Relaxed point defects in MoSe2 (R3m)

Each is one defect in a periodic cell, named by the atoms that it adds and removes. Nearby atoms may have rearranged, and its site needn't be the most stable one. Unless it was free, the lattice is the bulk crystal's, which may come from another functional.

C in place of one Se atom (CMo32Se63, charge -2), loosely relaxed in r2SCAN+rVV10:
96
Lattice="-13.2329 0 0 -6.6165 -11.46 0 -6.6165 -3.82 13.0662" pbc="T T T"
Mo -16.543 -11.459 0.002
Mo -13.234 -11.462 0.01
Mo -9.923 -11.458 0.004
Mo -14.887 -8.594 0.001
Mo -11.579 -8.593 0.001
Mo -8.27 -8.593 0.003
Mo -4.965 -8.593 0.003
Mo -13.233 -5.728 0
Mo -9.922 -5.725 0.01
Mo -6.616 -5.728 0.004
Mo -3.311 -5.726 0.011
Mo -11.579 -2.861 0.003
Mo -8.272 -2.862 0.003
Mo -4.962 -2.863 0.005
Mo -1.654 -2.861 0.004
Se -6.617 -9.554 1.667
Se -16.543 -9.549 1.661
Se -13.233 -9.548 1.663
Se -9.924 -9.548 1.663
Se -14.886 -6.684 1.664
Se -11.578 -6.682 1.663
Se -8.269 -6.686 1.667
Se -4.964 -6.686 1.667
Se -13.233 -3.818 1.662
Se -9.926 -3.814 1.667
Se -6.618 -3.818 1.664
Se -3.307 -3.814 1.667
Se -8.275 -0.954 1.666
Se -4.959 -0.954 1.667
Se -11.585 -0.948 1.666
Se -1.647 -0.948 1.666
Se -13.232 -11.465 4.863
Se -16.605 -11.447 4.895
Se -9.858 -11.45 4.896
Se -18.21 -8.663 4.894
Se -8.249 -8.668 4.895
Se -14.89 -8.6 4.876
Se -11.573 -8.6 4.876
Se -16.543 -5.731 4.863
Se -13.232 -5.725 4.877
Se -9.924 -5.733 4.871
Se -6.615 -5.75 4.876
Se -8.282 -2.861 4.877
Se -4.951 -2.862 4.879
Se -14.841 -2.816 4.898
Se -11.628 -2.812 4.898
C -19.852 -11.462 5.607
Mo -16.547 -13.369 6.538
Mo -14.871 -10.501 6.531
Mo -11.593 -10.503 6.532
Mo -19.848 -7.654 6.537
Mo -16.527 -7.633 6.532
Mo -13.232 -7.641 6.53
Mo -9.934 -7.644 6.532
Mo -18.194 -4.78 6.527
Mo -14.891 -4.787 6.532
Mo -11.583 -4.78 6.532
Mo -8.27 -4.779 6.527
Mo -16.535 -1.911 6.539
Mo -6.617 -1.91 6.527
Mo -19.852 -13.24 6.59
Mo -21.373 -10.587 6.577
Mo -18.333 -10.589 6.573
Se -16.546 -11.454 8.191
Se -13.233 -11.469 8.196
Se -9.922 -11.456 8.195
Se -18.19 -8.609 8.192
Se -14.885 -8.597 8.185
Se -11.578 -8.598 8.186
Se -8.271 -8.609 8.194
Se -16.546 -5.731 8.196
Se -13.233 -5.73 8.185
Se -9.923 -5.732 8.184
Se -6.616 -5.741 8.186
Se -14.886 -2.871 8.201
Se -11.582 -2.867 8.2
Se -8.272 -2.868 8.187
Se -4.96 -2.867 8.185
Se -19.85 -11.471 8.443
Se -23.158 -13.368 11.408
Se -19.849 -13.374 11.413
Se -16.541 -13.368 11.409
Se -13.234 -13.366 11.408
Se -21.509 -10.5 11.413
Se -18.189 -10.5 11.411
Se -14.887 -10.501 11.413
Se -11.577 -10.5 11.412
Se -19.85 -7.638 11.408
Se -16.542 -7.639 11.412
Se -13.232 -7.638 11.411
Se -9.926 -7.64 11.414
Se -18.194 -4.774 11.408
Se -14.885 -4.773 11.411
Se -11.58 -4.773 11.414
Se -8.272 -4.773 11.408
Mo -13.233 -15.276 13.064

C in place of one Se atom (CMo32Se63), loosely relaxed in r2SCAN+rVV10:
96
Lattice="-13.2329 0 0 -6.6165 -11.46 0 -6.6165 -3.82 13.0662" pbc="T T T"
Mo -9.923 -5.728 0
Mo -6.616 -5.729 0
Mo -3.31 -5.728 0.001
Mo -8.271 -2.864 0
Mo -4.963 -2.864 0.001
Mo -6.616 -0.001 0.001
Se -16.542 -9.55 1.655
Se -6.616 -9.557 1.656
Se -13.233 -9.548 1.656
Se -9.925 -9.55 1.655
Se -14.886 -6.685 1.655
Se -11.579 -6.684 1.655
Se -8.27 -6.688 1.659
Se -4.961 -6.687 1.658
Se -13.233 -3.82 1.655
Se -9.927 -3.818 1.659
Se -6.616 -3.82 1.659
Se -3.305 -3.818 1.66
Se -11.585 -0.951 1.657
Se -8.272 -0.953 1.659
Se -4.959 -0.953 1.66
Se -1.646 -0.951 1.657
Se -16.601 -11.462 4.898
Se -13.233 -11.462 4.874
Se -9.863 -11.459 4.899
Se -18.225 -8.646 4.898
Se -14.897 -8.601 4.876
Se -11.569 -8.601 4.875
Se -8.241 -8.644 4.901
Se -16.542 -5.73 4.874
Se -13.233 -5.72 4.875
Se -9.922 -5.729 4.872
Se -6.617 -5.735 4.876
Se -8.274 -2.863 4.875
Se -4.957 -2.862 4.876
Se -14.857 -2.813 4.898
Se -11.606 -2.816 4.9
C -19.849 -11.461 5.811
Mo -23.159 -13.371 6.543
Mo -16.539 -13.371 6.543
Mo -14.896 -10.514 6.534
Mo -11.572 -10.512 6.534
Mo -19.849 -7.638 6.544
Mo -16.553 -7.643 6.535
Mo -13.233 -7.639 6.528
Mo -9.917 -7.64 6.535
Mo -14.891 -4.765 6.534
Mo -11.575 -4.768 6.534
Mo -8.27 -4.774 6.53
Mo -4.964 -4.774 6.53
Mo -6.617 -1.912 6.529
Mo -19.849 -13.323 6.602
Mo -21.462 -10.528 6.603
Mo -18.236 -10.528 6.604
Se -16.522 -11.47 8.212
Se -13.233 -11.463 8.185
Se -9.944 -11.468 8.212
Se -18.194 -8.574 8.213
Se -14.889 -8.596 8.182
Se -11.578 -8.596 8.184
Se -8.275 -8.572 8.212
Se -16.544 -5.729 8.185
Se -13.234 -5.728 8.184
Se -9.923 -5.729 8.187
Se -6.617 -5.721 8.195
Se -14.904 -2.878 8.211
Se -11.561 -2.881 8.21
Se -8.263 -2.869 8.195
Se -4.969 -2.868 8.194
Se -19.849 -11.462 8.365
Se -23.16 -13.371 11.406
Se -19.849 -13.373 11.409
Se -16.539 -13.371 11.406
Se -13.233 -13.368 11.402
Se -21.506 -10.504 11.409
Se -18.191 -10.503 11.409
Se -14.886 -10.505 11.408
Se -11.579 -10.504 11.407
Se -19.85 -7.638 11.405
Se -16.54 -7.639 11.408
Se -13.233 -7.64 11.407
Se -9.926 -7.639 11.408
Se -18.193 -4.777 11.402
Se -14.886 -4.775 11.408
Se -11.579 -4.776 11.408
Se -8.271 -4.775 11.402
Mo -21.505 -12.415 13.061
Mo -18.195 -12.415 13.061
Mo -14.886 -12.416 13.064
Mo -11.581 -12.415 13.064
Mo -19.85 -9.548 13.061
Mo -18.196 -6.683 13.064
Mo -8.271 -6.682 13.064
Mo -16.543 -3.821 13.064
Mo -9.923 -3.82 13.064
Mo -6.616 -3.819 13.054

C in place of one Se atom (CMo32Se63, charge -1, atomic moments summing to 0.7 μB), loosely relaxed in r2SCAN+rVV10:
96
Lattice="-13.2329 0 0 -6.6165 -11.46 0 -6.6165 -3.82 13.0662" pbc="T T T"
Mo -9.923 -11.459 0
Mo -8.27 -8.593 -0.001
Mo -9.922 -5.725 0.004
Mo -6.617 -5.728 0
Mo -3.311 -5.725 0.005
Mo -11.579 -2.86 -0.001
Mo -8.271 -2.862 0.001
Mo -4.963 -2.862 0.001
Mo -1.654 -2.86 -0.001
Mo -6.616 -0.001 0.005
Se -6.616 -9.554 1.66
Se -16.542 -9.548 1.657
Se -13.233 -9.547 1.659
Se -9.924 -9.548 1.658
Se -14.886 -6.683 1.658
Se -11.578 -6.682 1.658
Se -8.269 -6.686 1.662
Se -4.963 -6.685 1.662
Se -13.233 -3.817 1.657
Se -9.927 -3.814 1.663
Se -6.617 -3.818 1.661
Se -3.306 -3.814 1.663
Se -8.273 -0.952 1.662
Se -4.959 -0.953 1.663
Se -11.585 -0.948 1.66
Se -1.646 -0.948 1.661
Se -16.605 -11.454 4.897
Se -13.232 -11.465 4.872
Se -9.858 -11.456 4.898
Se -18.222 -8.654 4.897
Se -8.242 -8.655 4.899
Se -14.896 -8.601 4.877
Se -11.569 -8.601 4.876
Se -16.544 -5.728 4.872
Se -13.232 -5.72 4.876
Se -9.92 -5.729 4.872
Se -6.616 -5.739 4.876
Se -8.278 -2.861 4.876
Se -4.954 -2.861 4.878
Se -14.849 -2.811 4.9
Se -11.617 -2.809 4.9
C -19.85 -11.458 5.666
Mo -23.155 -13.369 6.543
Mo -16.544 -13.368 6.542
Mo -14.888 -10.506 6.535
Mo -11.578 -10.506 6.535
Mo -19.849 -7.643 6.542
Mo -16.542 -7.641 6.535
Mo -13.233 -7.64 6.531
Mo -9.924 -7.642 6.535
Mo -14.887 -4.774 6.535
Mo -11.58 -4.773 6.535
Mo -8.269 -4.774 6.53
Mo -4.966 -4.774 6.53
Mo -6.617 -1.914 6.53
Mo -19.85 -13.266 6.595
Mo -21.411 -10.559 6.591
Mo -18.289 -10.559 6.591
Se -16.539 -11.463 8.203
Se -13.233 -11.466 8.19
Se -9.927 -11.463 8.203
Se -18.196 -8.592 8.203
Se -14.889 -8.596 8.186
Se -11.576 -8.597 8.187
Se -8.27 -8.591 8.202
Se -16.546 -5.728 8.189
Se -13.233 -5.727 8.187
Se -9.922 -5.729 8.188
Se -6.618 -5.728 8.193
Se -14.892 -2.869 8.204
Se -11.574 -2.868 8.203
Se -8.269 -2.868 8.193
Se -4.965 -2.867 8.193
Se -19.851 -11.463 8.409
Se -23.159 -13.369 11.405
Se -19.85 -13.374 11.41
Se -16.54 -13.369 11.406
Se -13.233 -13.365 11.402
Se -21.509 -10.5 11.41
Se -18.19 -10.499 11.41
Se -14.887 -10.502 11.408
Se -11.578 -10.501 11.408
Se -19.85 -7.636 11.405
Se -16.541 -7.638 11.408
Se -13.233 -7.638 11.408
Se -9.925 -7.638 11.409
Se -18.193 -4.774 11.403
Se -14.886 -4.773 11.408
Se -11.58 -4.773 11.409
Se -8.272 -4.773 11.403
Mo -21.505 -12.413 13.063
Mo -18.196 -12.412 13.063
Mo -11.581 -12.413 13.065
Mo -19.85 -9.547 13.062
Mo -16.543 -3.819 13.065
Mo -6.617 -3.817 13.056
